Relaxed structures from a DFT study of Co on Hf's site in HfO2 (P21/c)

They can include metastable forms and reference structures, such as a clean host or a free molecule. Learned potentials proposed many of the starting structures, and made any amorphous part.

A periodic cell (CoHf47O96, charge -1, net moment 4 μB), relaxed in HSE06:
144
Lattice="-4.2463 10.3485 -5.2284 4.2463 10.3485 5.2284 11.134 -5.1742 -5.2284" pbc="T T T"
Hf 7.752 7.51 -8.916
O 6.118 6.52 -8.06
O 6.699 3.95 -7.737
O 6.686 9.108 -7.725
O 8.53 1.701 -7.05
O 3.396 6.883 -7.045
O 8.458 6.852 -7.023
Hf 5.167 2.855 -6.75
Hf 5.155 7.926 -6.76
Hf -0.015 7.974 -6.757
Hf 7.34 0.218 -6.315
Hf 2.219 5.394 -6.309
Hf 2.232 10.554 -6.311
Hf 7.334 10.565 -6.316
Co 7.485 5.396 -6.205
O 9.052 -0.886 -6.021
O 3.916 4.291 -6.019
O 9.015 4.281 -6.004
O -1.196 9.465 -6.025
O 3.935 9.453 -6.016
O 9.046 9.468 -6.015
O 10.91 -3.855 -5.377
O 5.82 6.474 -5.36
O 5.772 1.319 -5.348
O 10.898 1.333 -5.343
O 0.639 6.504 -5.339
O 10.897 6.497 -5.343
O 0.649 11.678 -5.343
O 5.772 11.676 -5.342
O 10.887 11.686 -5.342
O 6.241 3.813 -5.096
O 1.119 9.013 -5.109
O 6.252 9.011 -5.115
O 8.093 0.889 -4.44
O 2.974 6.066 -4.44
O 8.123 6.07 -4.419
O -2.162 11.227 -4.442
O 2.962 11.227 -4.426
O 8.09 11.235 -4.433
Hf 4.717 4.966 -4.173
Hf 9.796 -0.223 -4.134
Hf 9.791 4.956 -4.138
Hf -0.454 10.133 -4.143
Hf 4.678 10.126 -4.147
Hf 9.801 10.139 -4.134
Hf 9.821 15.325 -4.113
Hf 6.9 2.375 -3.709
Hf 12.023 2.373 -3.7
Hf 1.778 7.54 -3.697
Hf 6.908 7.531 -3.729
Hf 12.025 7.544 -3.7
Hf 1.767 12.719 -3.696
Hf 6.919 12.726 -3.686
Hf 12.012 12.755 -3.687
O 8.591 -1.68 -3.399
O 3.495 3.481 -3.407
O 8.616 3.465 -3.395
O -1.629 8.637 -3.41
O 3.483 8.646 -3.4
O 8.616 8.648 -3.406
O -1.659 13.801 -3.386
O 3.479 13.82 -3.405
O 8.613 13.838 -3.398
O 5.333 1.259 -2.732
O 10.454 1.262 -2.729
O 0.201 6.431 -2.726
O 5.334 6.438 -2.738
O 10.461 6.431 -2.726
O 0.194 11.6 -2.726
O 5.335 11.612 -2.731
O 10.46 11.612 -2.727
O 5.325 16.782 -2.727
O 5.796 -1.254 -2.496
O 0.677 3.92 -2.497
O 5.812 3.924 -2.489
O 10.935 3.915 -2.493
O 0.678 9.092 -2.494
O 5.806 9.099 -2.502
O 10.932 9.093 -2.495
O 0.659 14.254 -2.488
O 5.798 14.271 -2.495
O 2.53 1.706 -1.828
O 7.651 1.702 -1.811
O 12.772 1.706 -1.821
O 2.524 6.874 -1.815
O 7.649 6.876 -1.824
O 12.778 6.878 -1.822
O 2.519 12.052 -1.819
O 7.666 12.063 -1.817
O 2.515 17.225 -1.82
Hf -0.89 2.803 -1.527
Hf 4.239 2.807 -1.532
Hf 9.359 2.801 -1.521
Hf -0.912 7.984 -1.524
Hf 4.242 7.978 -1.53
Hf 9.357 7.974 -1.528
Hf -0.943 13.125 -1.517
Hf 4.232 13.153 -1.527
Hf 1.339 0.217 -1.097
Hf 1.33 5.388 -1.081
Hf 6.461 5.394 -1.087
Hf 11.593 5.388 -1.079
Hf 1.331 10.562 -1.088
Hf 6.475 10.578 -1.099
Hf 1.32 15.736 -1.081
O 3.038 4.281 -0.779
O 8.17 4.292 -0.788
O 13.3 4.292 -0.789
O 3.045 9.464 -0.794
O 8.173 9.464 -0.793
O 3.037 14.641 -0.793
O 4.887 6.501 -0.115
O 10.007 6.503 -0.116
O 4.895 11.681 -0.124
O 0.228 3.836 0.119
O 5.359 3.844 0.124
O 10.489 3.842 0.121
O 0.225 9.018 0.112
O 5.365 9.016 0.112
O 10.489 9.015 0.116
O 0.226 14.187 0.121
O 5.356 14.196 0.118
O 0.245 19.372 0.102
O 2.075 6.049 0.803
O 7.207 6.057 0.795
O 12.321 6.055 0.792
O 2.082 11.231 0.793
O 7.209 11.231 0.793
O 2.068 16.408 0.796
Hf 3.78 4.94 1.102
Hf 8.922 4.96 1.089
Hf 3.798 10.134 1.081
Hf 8.923 10.136 1.086
Hf 3.78 15.316 1.088
Hf 6.017 7.542 1.527
Hf 11.155 7.548 1.533
Hf 6.034 12.731 1.523
O 2.604 8.645 1.817
O 7.728 8.643 1.82
O 2.604 13.817 1.82
O 4.446 6.425 2.499
O 4.459 11.609 2.483
O 4.922 9.091 2.723
Hf 3.347 7.985 3.705

A periodic cell (CoHf47O96, charge -2, net moment 3 μB), relaxed in HSE06:
144
Lattice="-4.2463 10.3485 -5.2284 4.2463 10.3485 5.2284 11.134 -5.1742 -5.2284" pbc="T T T"
Hf 7.777 7.503 -8.885
O 6.12 6.503 -8.037
O 6.663 3.899 -7.778
O 6.685 9.109 -7.725
O 8.528 1.696 -7.054
O 8.519 6.905 -7.062
O 3.383 6.889 -7.04
Hf 5.151 2.845 -6.756
Hf -0.014 7.973 -6.758
Hf 5.158 7.918 -6.747
Hf 7.342 0.215 -6.32
Hf 2.214 5.392 -6.309
Co 7.376 5.352 -6.267
Hf 2.233 10.554 -6.312
Hf 7.338 10.566 -6.317
O 9.053 -0.892 -6.02
O 3.904 4.293 -6.026
O 9.104 4.273 -6.012
O -1.19 9.469 -6.034
O 3.937 9.454 -6.018
O 9.064 9.495 -6.027
O 10.909 -3.858 -5.368
O 5.769 1.3 -5.356
O 10.895 1.334 -5.34
O 0.629 6.505 -5.346
O 5.7 6.524 -5.291
O 10.914 6.509 -5.342
O 0.652 11.679 -5.348
O 5.768 11.679 -5.345
O 10.891 11.694 -5.339
O 6.193 3.781 -5.093
O 1.12 9.01 -5.112
O 6.269 9.026 -5.117
O -2.155 11.222 -4.45
O 8.09 0.882 -4.44
O 2.94 6.039 -4.424
O 8.111 6.086 -4.383
O 2.962 11.22 -4.425
O 8.089 11.241 -4.434
Hf 4.712 4.973 -4.174
Hf 9.752 4.963 -4.181
Hf 9.8 -0.228 -4.132
Hf -0.454 10.127 -4.141
Hf 4.681 10.12 -4.149
Hf 9.8 10.134 -4.137
Hf 9.818 15.32 -4.115
Hf 6.893 2.372 -3.716
Hf 12.022 2.382 -3.703
Hf 1.773 7.535 -3.696
Hf 6.905 7.514 -3.733
Hf 12.023 7.542 -3.702
Hf 1.767 12.719 -3.698
Hf 6.909 12.724 -3.693
Hf 12.01 12.751 -3.687
O 8.591 -1.686 -3.402
O 3.491 3.471 -3.408
O 8.607 3.458 -3.4
O -1.622 8.623 -3.427
O 3.488 8.633 -3.409
O 8.613 8.657 -3.404
O -1.64 13.821 -3.421
O 3.486 13.811 -3.415
O 8.583 13.847 -3.402
O 5.33 1.257 -2.736
O 10.454 1.261 -2.73
O 0.217 6.41 -2.733
O 5.329 6.427 -2.706
O 10.466 6.438 -2.726
O 0.207 11.597 -2.734
O 5.329 11.61 -2.734
O 10.453 11.596 -2.728
O 5.321 16.781 -2.732
O 5.797 -1.253 -2.498
O 0.682 3.909 -2.492
O 5.813 3.921 -2.49
O 10.928 3.915 -2.496
O 0.684 9.091 -2.5
O 5.798 9.103 -2.501
O 10.938 9.088 -2.494
O 0.678 14.263 -2.501
O 5.792 14.272 -2.496
O 2.529 1.709 -1.824
O 7.647 1.702 -1.811
O 12.771 1.717 -1.818
O 2.519 6.886 -1.807
O 7.635 6.895 -1.8
O 12.785 6.872 -1.822
O 2.521 12.054 -1.82
O 7.655 12.06 -1.82
O 2.513 17.228 -1.816
Hf -0.885 2.799 -1.519
Hf 4.239 2.81 -1.536
Hf 9.358 2.804 -1.531
Hf -0.909 7.999 -1.515
Hf 4.242 7.977 -1.531
Hf 9.357 7.97 -1.534
Hf -0.953 13.12 -1.536
Hf 4.23 13.15 -1.529
Hf 1.338 0.217 -1.094
Hf 1.328 5.388 -1.079
Hf 6.458 5.395 -1.087
Hf 11.587 5.388 -1.09
Hf 1.328 10.558 -1.083
Hf 6.472 10.572 -1.099
Hf 1.317 15.73 -1.078
O 3.05 4.299 -0.796
O 8.172 4.297 -0.795
O 13.298 4.292 -0.792
O 3.059 9.477 -0.801
O 8.175 9.468 -0.795
O 3.04 14.641 -0.8
O 4.888 6.508 -0.105
O 10.004 6.497 -0.119
O 4.898 11.68 -0.124
O 0.233 3.839 0.12
O 5.363 3.844 0.117
O 10.485 3.842 0.116
O 0.287 9.02 0.12
O 5.371 9.015 0.113
O 10.488 9.005 0.114
O 0.236 14.199 0.13
O 5.352 14.191 0.117
O 0.249 19.375 0.093
O 7.201 6.047 0.805
O 2.079 6.057 0.8
O 12.318 6.054 0.79
O 2.097 11.238 0.791
O 7.207 11.224 0.796
O 2.069 16.396 0.797
Hf 3.79 4.953 1.095
Hf 8.921 4.959 1.086
Hf 3.801 10.135 1.079
Hf 8.926 10.133 1.081
Hf 3.78 15.311 1.089
Hf 6.017 7.543 1.53
Hf 11.157 7.546 1.532
Hf 6.034 12.73 1.525
O 2.615 8.646 1.816
O 7.733 8.635 1.813
O 2.609 13.814 1.824
O 4.444 6.429 2.505
O 4.46 11.604 2.487
O 4.93 9.091 2.721
Hf 3.349 7.987 3.705

A periodic cell (CoHf47O96, charge -1, net moment 4 μB), relaxed in DD-r2SCAN (22% exact exchange):
144
Lattice="-4.2408 10.328 -5.2028 4.2408 10.328 5.2028 11.0645 -5.164 -5.2028" pbc="T T T"
Hf 7.688 7.494 -8.867
O 6.055 6.505 -8.017
O 6.652 3.951 -7.701
O 6.636 9.092 -7.693
O 8.454 1.719 -6.998
O 3.346 6.89 -6.993
O 8.382 6.852 -6.971
Hf 5.123 2.846 -6.72
Hf 5.112 7.909 -6.728
Hf -0.033 7.955 -6.724
Hf 7.285 0.216 -6.285
Hf 2.189 5.381 -6.279
Hf 2.201 10.531 -6.281
Hf 7.279 10.541 -6.286
Co 7.413 5.359 -6.164
O 9.005 -0.863 -6.011
O 3.895 4.301 -6.008
O 8.959 4.29 -5.99
O -1.194 9.466 -6.014
O 3.912 9.455 -6.004
O 8.999 9.47 -6.003
O 10.836 -3.846 -5.346
O 5.722 1.324 -5.317
O 10.823 1.333 -5.313
O 0.616 6.493 -5.308
O 5.779 6.457 -5.338
O 10.822 6.485 -5.312
O 0.624 11.658 -5.313
O 5.723 11.655 -5.311
O 10.813 11.665 -5.312
O 6.213 3.812 -5.084
O 1.105 8.993 -5.09
O 6.211 8.99 -5.095
O 8.028 0.869 -4.402
O 2.936 6.037 -4.403
O 8.057 6.037 -4.373
O -2.175 11.187 -4.408
O 2.921 11.186 -4.387
O 8.024 11.193 -4.394
Hf 4.685 4.96 -4.154
Hf 9.739 -0.219 -4.114
Hf 9.733 4.952 -4.115
Hf -0.462 10.117 -4.123
Hf 4.645 10.11 -4.126
Hf 9.744 10.123 -4.115
Hf 9.763 15.3 -4.094
Hf 6.857 2.375 -3.692
Hf 11.952 2.372 -3.683
Hf 1.757 7.529 -3.68
Hf 6.867 7.519 -3.713
Hf 11.954 7.534 -3.683
Hf 1.746 12.698 -3.678
Hf 6.873 12.704 -3.67
Hf 11.943 12.734 -3.672
O 8.551 -1.693 -3.401
O 8.58 3.438 -3.396
O 3.484 3.456 -3.41
O -1.617 8.602 -3.41
O 3.47 8.61 -3.401
O 8.579 8.613 -3.407
O -1.649 13.756 -3.387
O 3.467 13.774 -3.407
O 8.578 13.789 -3.402
O 5.294 1.256 -2.714
O 10.389 1.259 -2.712
O 0.185 6.418 -2.707
O 5.295 6.425 -2.724
O 10.397 6.418 -2.707
O 0.179 11.575 -2.708
O 5.295 11.588 -2.714
O 10.395 11.589 -2.711
O 5.285 16.746 -2.709
O 5.767 -1.249 -2.489
O 0.674 3.915 -2.49
O 5.783 3.919 -2.486
O 10.882 3.911 -2.486
O 0.674 9.076 -2.487
O 5.778 9.083 -2.496
O 10.879 9.079 -2.488
O 0.654 14.228 -2.482
O 5.771 14.245 -2.488
O 2.5 1.722 -1.805
O 7.594 1.72 -1.786
O 12.691 1.723 -1.795
O 2.494 6.879 -1.791
O 7.591 6.887 -1.795
O 12.697 6.886 -1.795
O 2.489 12.048 -1.793
O 7.61 12.059 -1.792
O 2.484 17.21 -1.795
Hf -0.887 2.794 -1.519
Hf 4.216 2.798 -1.526
Hf 9.312 2.793 -1.514
Hf -0.909 7.966 -1.517
Hf 4.219 7.959 -1.524
Hf 9.31 7.957 -1.52
Hf -0.951 13.09 -1.511
Hf 4.209 13.125 -1.52
Hf 1.328 0.214 -1.094
Hf 1.319 5.374 -1.075
Hf 6.425 5.381 -1.084
Hf 11.533 5.376 -1.074
Hf 1.321 10.539 -1.083
Hf 6.439 10.554 -1.094
Hf 1.307 15.7 -1.078
O 3.035 4.292 -0.793
O 8.143 4.305 -0.803
O 13.247 4.304 -0.805
O 3.042 9.465 -0.808
O 8.146 9.468 -0.807
O 3.034 14.632 -0.807
O 4.856 6.49 -0.111
O 9.952 6.494 -0.11
O 4.864 11.661 -0.119
O 0.234 3.825 0.114
O 5.341 3.835 0.116
O 10.445 3.833 0.115
O 0.228 8.999 0.104
O 5.347 8.997 0.105
O 10.445 8.997 0.111
O 0.231 14.157 0.115
O 5.337 14.167 0.111
O 0.251 19.331 0.096
O 2.054 6.019 0.816
O 7.16 6.025 0.808
O 12.249 6.023 0.805
O 2.061 11.189 0.806
O 7.162 11.19 0.805
O 2.047 16.357 0.809
Hf 3.767 4.933 1.097
Hf 8.884 4.954 1.084
Hf 3.785 10.118 1.075
Hf 8.885 10.121 1.081
Hf 3.766 15.289 1.082
Hf 5.99 7.531 1.518
Hf 11.103 7.537 1.525
Hf 6.007 12.71 1.513
O 2.61 8.609 1.789
O 7.71 8.606 1.792
O 2.611 13.771 1.793
O 4.424 6.411 2.491
O 4.438 11.585 2.475
O 4.912 9.076 2.703
Hf 3.344 7.966 3.686

A periodic cell (CoHf47O96, charge -2, net moment 3 μB), relaxed in DD-r2SCAN (22% exact exchange):
144
Lattice="-4.2408 10.328 -5.2028 4.2408 10.328 5.2028 11.0645 -5.164 -5.2028" pbc="T T T"
Hf 7.71 7.492 -8.84
O 6.064 6.483 -7.986
O 6.614 3.894 -7.741
O 6.634 9.093 -7.692
O 8.452 1.714 -7.001
O 3.331 6.896 -6.988
O 8.44 6.912 -7.006
Hf 5.107 2.837 -6.722
Hf 5.111 7.903 -6.712
Hf -0.033 7.956 -6.724
Hf 7.285 0.213 -6.289
Hf 2.182 5.38 -6.278
Hf 2.2 10.531 -6.282
Hf 7.282 10.542 -6.287
Co 7.311 5.34 -6.24
O 9.005 -0.868 -6.008
O 3.88 4.304 -6.014
O 9.055 4.289 -6.002
O -1.188 9.472 -6.022
O 3.912 9.456 -6.005
O 9.017 9.498 -6.016
O 10.832 -3.847 -5.334
O 5.718 1.302 -5.324
O 10.819 1.334 -5.308
O 0.604 6.496 -5.314
O 5.651 6.516 -5.263
O 10.838 6.499 -5.31
O 0.625 11.659 -5.316
O 5.717 11.659 -5.313
O 10.815 11.674 -5.308
O 6.157 3.777 -5.075
O 1.105 8.992 -5.092
O 6.227 9.007 -5.097
O 8.022 0.861 -4.4
O 2.9 6.009 -4.385
O -2.172 11.181 -4.411
O 2.919 11.179 -4.386
O 8.021 11.198 -4.394
O 8.036 6.048 -4.337
Hf 4.679 4.967 -4.154
Hf 9.691 4.958 -4.161
Hf 9.741 -0.223 -4.112
Hf -0.463 10.112 -4.12
Hf 4.646 10.105 -4.128
Hf 9.741 10.118 -4.116
Hf 9.759 15.293 -4.093
Hf 6.846 2.373 -3.699
Hf 11.95 2.382 -3.684
Hf 1.751 7.524 -3.678
Hf 6.857 7.504 -3.714
Hf 11.951 7.531 -3.684
Hf 1.745 12.698 -3.68
Hf 6.861 12.703 -3.675
Hf 11.939 12.73 -3.669
O 8.552 -1.701 -3.403
O 3.477 3.446 -3.409
O 8.57 3.429 -3.402
O -1.611 8.587 -3.429
O 3.474 8.598 -3.409
O 8.575 8.619 -3.406
O -1.628 13.772 -3.421
O 3.472 13.765 -3.416
O 8.545 13.798 -3.404
O 5.289 1.254 -2.717
O 10.388 1.257 -2.711
O 0.2 6.398 -2.713
O 5.287 6.413 -2.688
O 10.399 6.424 -2.708
O 0.191 11.574 -2.715
O 5.287 11.586 -2.714
O 10.387 11.572 -2.71
O 5.28 16.746 -2.713
O 5.766 -1.247 -2.491
O 0.676 3.904 -2.484
O 5.782 3.916 -2.484
O 10.873 3.911 -2.489
O 0.679 9.076 -2.493
O 5.768 9.087 -2.493
O 10.883 9.073 -2.487
O 0.673 14.238 -2.493
O 5.762 14.246 -2.489
O 2.496 1.727 -1.798
O 7.588 1.721 -1.783
O 12.688 1.736 -1.79
O 2.487 6.893 -1.78
O 7.575 6.906 -1.77
O 12.701 6.88 -1.794
O 2.489 12.051 -1.793
O 7.597 12.056 -1.793
O 2.481 17.215 -1.788
Hf -0.885 2.791 -1.511
Hf 4.214 2.802 -1.527
Hf 9.309 2.796 -1.523
Hf -0.909 7.983 -1.507
Hf 4.217 7.958 -1.522
Hf 9.307 7.952 -1.526
Hf -0.951 13.091 -1.527
Hf 4.205 13.122 -1.521
Hf 1.326 0.215 -1.089
Hf 1.315 5.375 -1.074
Hf 6.421 5.382 -1.082
Hf 11.525 5.375 -1.085
Hf 1.316 10.535 -1.078
Hf 6.435 10.548 -1.093
Hf 1.305 15.697 -1.073
O 3.045 4.311 -0.809
O 8.143 4.311 -0.81
O 13.245 4.306 -0.806
O 3.055 9.479 -0.815
O 8.146 9.471 -0.809
O 3.036 14.634 -0.813
O 4.857 6.498 -0.099
O 9.948 6.488 -0.112
O 4.866 11.66 -0.117
O 0.238 3.829 0.116
O 5.343 3.835 0.111
O 10.439 3.833 0.111
O 0.291 8.999 0.114
O 5.35 8.996 0.108
O 10.443 8.987 0.109
O 0.239 14.169 0.123
O 5.331 14.162 0.112
O 0.253 19.335 0.089
O 2.056 6.025 0.816
O 7.153 6.015 0.819
O 12.246 6.023 0.805
O 2.074 11.197 0.806
O 7.159 11.183 0.811
O 2.046 16.345 0.812
Hf 3.775 4.947 1.091
Hf 8.881 4.954 1.082
Hf 3.786 10.119 1.075
Hf 8.886 10.117 1.076
Hf 3.765 15.285 1.086
Hf 5.99 7.532 1.522
Hf 11.104 7.534 1.524
Hf 6.006 12.709 1.517
O 2.621 8.609 1.79
O 7.714 8.599 1.786
O 2.615 13.767 1.797
O 4.422 6.416 2.498
O 4.438 11.58 2.481
O 4.919 9.077 2.703
Hf 3.345 7.968 3.687

A periodic cell (CoHf47O96, charge -1, net moment 4 μB), relaxed in r2SCAN:
144
Lattice="-4.2421 10.3633 -5.2226 4.2421 10.3633 5.2226 11.0983 -5.1817 -5.2226" pbc="T T T"
Hf 7.721 7.524 -8.909
O 6.104 6.506 -8.022
O 6.681 3.949 -7.732
O 6.669 9.12 -7.72
O 8.487 1.722 -7.023
O 3.366 6.915 -7.017
O 8.425 6.89 -6.999
Hf 5.146 2.859 -6.74
Hf 5.134 7.942 -6.745
Hf -0.019 7.989 -6.747
Hf 7.309 0.219 -6.311
Hf 2.202 5.404 -6.304
Hf 2.214 10.573 -6.308
Hf 7.304 10.583 -6.312
Co 7.441 5.418 -6.234
O 9.034 -0.866 -6.036
O 3.909 4.317 -6.034
O 8.998 4.307 -6.023
O -1.188 9.501 -6.039
O 3.93 9.488 -6.031
O 9.029 9.503 -6.031
O 10.863 -3.855 -5.36
O 5.74 1.324 -5.34
O 10.852 1.339 -5.335
O 0.62 6.517 -5.332
O 5.767 6.496 -5.341
O 10.852 6.512 -5.336
O 0.631 11.698 -5.335
O 5.741 11.697 -5.334
O 10.843 11.706 -5.334
O 6.223 3.816 -5.096
O 1.12 9.024 -5.108
O 6.24 9.025 -5.112
O 8.053 0.868 -4.414
O 2.945 6.052 -4.414
O 8.075 6.059 -4.398
O -2.173 11.226 -4.416
O 2.936 11.223 -4.402
O 8.052 11.231 -4.41
Hf 4.704 4.973 -4.168
Hf 9.769 -0.224 -4.129
Hf 9.755 4.964 -4.138
Hf -0.454 10.146 -4.137
Hf 4.664 10.14 -4.14
Hf 9.774 10.151 -4.128
Hf 9.796 15.342 -4.105
Hf 6.873 2.378 -3.709
Hf 11.982 2.377 -3.699
Hf 1.765 7.549 -3.696
Hf 6.88 7.54 -3.727
Hf 11.985 7.552 -3.699
Hf 1.756 12.736 -3.696
Hf 6.893 12.742 -3.685
Hf 11.973 12.769 -3.686
O 8.584 -1.711 -3.42
O 8.601 3.45 -3.414
O 3.493 3.466 -3.423
O -1.618 8.63 -3.428
O 3.483 8.638 -3.418
O 8.602 8.64 -3.424
O -1.644 13.805 -3.404
O 3.479 13.82 -3.423
O 8.599 13.836 -3.416
O 5.306 1.259 -2.727
O 10.413 1.26 -2.724
O 0.189 6.437 -2.721
O 5.306 6.444 -2.727
O 10.42 6.438 -2.722
O 0.181 11.616 -2.721
O 5.307 11.626 -2.726
O 10.418 11.623 -2.722
O 5.299 16.803 -2.722
O 5.79 -1.253 -2.497
O 0.682 3.928 -2.497
O 5.803 3.932 -2.491
O 10.912 3.924 -2.494
O 0.683 9.109 -2.496
O 5.798 9.115 -2.503
O 10.912 9.108 -2.496
O 0.668 14.28 -2.49
O 5.79 14.294 -2.495
O 2.507 1.73 -1.805
O 7.615 1.727 -1.79
O 12.725 1.729 -1.8
O 2.503 6.906 -1.794
O 7.615 6.906 -1.803
O 12.73 6.908 -1.8
O 2.498 12.09 -1.798
O 7.631 12.099 -1.797
O 2.495 17.272 -1.798
Hf -0.886 2.809 -1.524
Hf 4.229 2.814 -1.529
Hf 9.336 2.808 -1.519
Hf -0.909 8 -1.522
Hf 4.232 7.991 -1.527
Hf 9.335 7.987 -1.526
Hf -0.929 13.152 -1.514
Hf 4.223 13.174 -1.524
Hf 1.33 0.22 -1.097
Hf 1.322 5.399 -1.083
Hf 6.439 5.403 -1.089
Hf 11.559 5.397 -1.081
Hf 1.323 10.579 -1.089
Hf 6.454 10.595 -1.099
Hf 1.315 15.763 -1.082
O 3.042 4.31 -0.8
O 8.162 4.319 -0.808
O 13.278 4.318 -0.809
O 3.049 9.5 -0.814
O 8.163 9.497 -0.813
O 3.042 14.683 -0.813
O 4.864 6.514 -0.111
O 9.975 6.515 -0.113
O 4.872 11.7 -0.12
O 0.24 3.84 0.116
O 5.356 3.848 0.119
O 10.472 3.846 0.118
O 0.235 9.031 0.107
O 5.362 9.027 0.109
O 10.473 9.024 0.112
O 0.237 14.206 0.117
O 5.352 14.214 0.114
O 0.255 19.398 0.1
O 2.059 6.041 0.821
O 7.178 6.046 0.814
O 12.282 6.042 0.813
O 2.066 11.227 0.811
O 7.179 11.227 0.812
O 2.053 16.41 0.815
Hf 3.776 4.949 1.1
Hf 8.904 4.966 1.09
Hf 3.793 10.148 1.082
Hf 8.906 10.149 1.086
Hf 3.776 15.335 1.089
Hf 6.001 7.553 1.522
Hf 11.126 7.556 1.527
Hf 6.017 12.748 1.519
O 2.612 8.638 1.794
O 7.724 8.636 1.797
O 2.612 13.816 1.797
O 4.428 6.433 2.499
O 4.439 11.623 2.486
O 4.923 9.108 2.717
Hf 3.347 7.998 3.702

A periodic cell (CoHf47O96, charge -2, net moment 3 μB), relaxed in r2SCAN:
144
Lattice="-4.2421 10.3633 -5.2226 4.2421 10.3633 5.2226 11.0983 -5.1817 -5.2226" pbc="T T T"
Hf 7.742 7.511 -8.873
O 6.091 6.501 -8.012
O 6.647 3.908 -7.767
O 6.666 9.124 -7.718
O 8.483 1.721 -7.025
O 3.353 6.92 -7.012
O 8.473 6.934 -7.029
Hf 5.133 2.852 -6.745
Hf 5.137 7.933 -6.735
Hf -0.02 7.987 -6.748
Hf 7.311 0.219 -6.315
Hf 2.196 5.403 -6.303
Co 7.333 5.369 -6.266
Hf 2.215 10.572 -6.307
Hf 7.307 10.584 -6.313
O 9.034 -0.871 -6.034
O 3.898 4.318 -6.039
O 9.077 4.309 -6.031
O -1.184 9.504 -6.047
O 3.93 9.488 -6.031
O 9.045 9.532 -6.041
O 10.862 -3.86 -5.354
O 5.736 1.308 -5.346
O 10.848 1.341 -5.33
O 0.611 6.518 -5.336
O 5.667 6.536 -5.284
O 10.868 6.522 -5.333
O 0.632 11.699 -5.338
O 5.735 11.699 -5.336
O 10.846 11.715 -5.33
O 6.185 3.791 -5.093
O 1.12 9.022 -5.11
O 6.253 9.036 -5.114
O 8.049 0.863 -4.414
O 2.916 6.03 -4.4
O 8.061 6.07 -4.362
O -2.168 11.219 -4.425
O 2.934 11.218 -4.4
O 8.049 11.236 -4.409
Hf 4.699 4.979 -4.167
Hf 9.72 4.971 -4.177
Hf 9.772 -0.229 -4.126
Hf -0.454 10.141 -4.134
Hf 4.665 10.135 -4.142
Hf 9.772 10.148 -4.13
Hf 9.791 15.341 -4.106
Hf 6.867 2.375 -3.714
Hf 11.98 2.385 -3.701
Hf 1.76 7.544 -3.693
Hf 6.876 7.526 -3.73
Hf 11.983 7.552 -3.7
Hf 1.753 12.737 -3.696
Hf 6.882 12.741 -3.691
Hf 11.97 12.769 -3.685
O 8.578 -1.71 -3.419
O 8.593 3.442 -3.418
O 3.489 3.457 -3.424
O -1.612 8.617 -3.443
O 3.485 8.628 -3.423
O 8.598 8.648 -3.422
O -1.628 13.819 -3.436
O 3.484 13.812 -3.43
O 8.57 13.845 -3.419
O 5.302 1.257 -2.729
O 10.412 1.261 -2.724
O 0.201 6.419 -2.725
O 5.3 6.435 -2.701
O 10.423 6.445 -2.722
O 0.193 11.613 -2.728
O 5.3 11.625 -2.727
O 10.411 11.611 -2.722
O 5.293 16.803 -2.726
O 5.788 -1.251 -2.498
O 0.685 3.918 -2.491
O 5.803 3.93 -2.491
O 10.905 3.925 -2.497
O 0.688 9.108 -2.501
O 5.79 9.119 -2.501
O 10.915 9.105 -2.494
O 0.683 14.288 -2.501
O 5.784 14.295 -2.496
O 2.506 1.732 -1.802
O 7.611 1.727 -1.788
O 12.721 1.742 -1.795
O 2.497 6.916 -1.785
O 7.6 6.926 -1.779
O 12.734 6.904 -1.798
O 2.499 12.092 -1.798
O 7.62 12.097 -1.798
O 2.491 17.274 -1.793
Hf -0.882 2.805 -1.514
Hf 4.227 2.817 -1.531
Hf 9.335 2.811 -1.527
Hf -0.909 8.017 -1.511
Hf 4.231 7.991 -1.526
Hf 9.333 7.984 -1.53
Hf -0.95 13.141 -1.531
Hf 4.22 13.172 -1.525
Hf 1.329 0.22 -1.094
Hf 1.317 5.399 -1.079
Hf 6.436 5.405 -1.088
Hf 11.551 5.398 -1.091
Hf 1.319 10.577 -1.084
Hf 6.45 10.591 -1.099
Hf 1.308 15.756 -1.079
O 3.051 4.326 -0.813
O 8.161 4.325 -0.815
O 13.275 4.32 -0.811
O 3.06 9.511 -0.819
O 8.164 9.502 -0.814
O 3.043 14.684 -0.818
O 4.864 6.521 -0.102
O 9.969 6.511 -0.116
O 4.874 11.701 -0.12
O 0.242 3.841 0.12
O 5.358 3.848 0.113
O 10.467 3.846 0.113
O 0.289 9.031 0.116
O 5.365 9.027 0.111
O 10.47 9.017 0.112
O 0.243 14.217 0.126
O 5.347 14.21 0.115
O 0.257 19.401 0.092
O 2.06 6.046 0.821
O 7.171 6.037 0.823
O 12.275 6.042 0.811
O 2.078 11.234 0.811
O 7.176 11.221 0.816
O 2.052 16.401 0.817
Hf 3.783 4.959 1.097
Hf 8.902 4.966 1.088
Hf 3.794 10.149 1.081
Hf 8.906 10.147 1.082
Hf 3.773 15.332 1.092
Hf 5.999 7.553 1.527
Hf 11.126 7.555 1.528
Hf 6.016 12.748 1.522
O 2.621 8.639 1.794
O 7.726 8.629 1.792
O 2.616 13.814 1.802
O 4.424 6.437 2.505
O 4.44 11.619 2.49
O 4.929 9.108 2.716
Hf 3.347 8.001 3.703
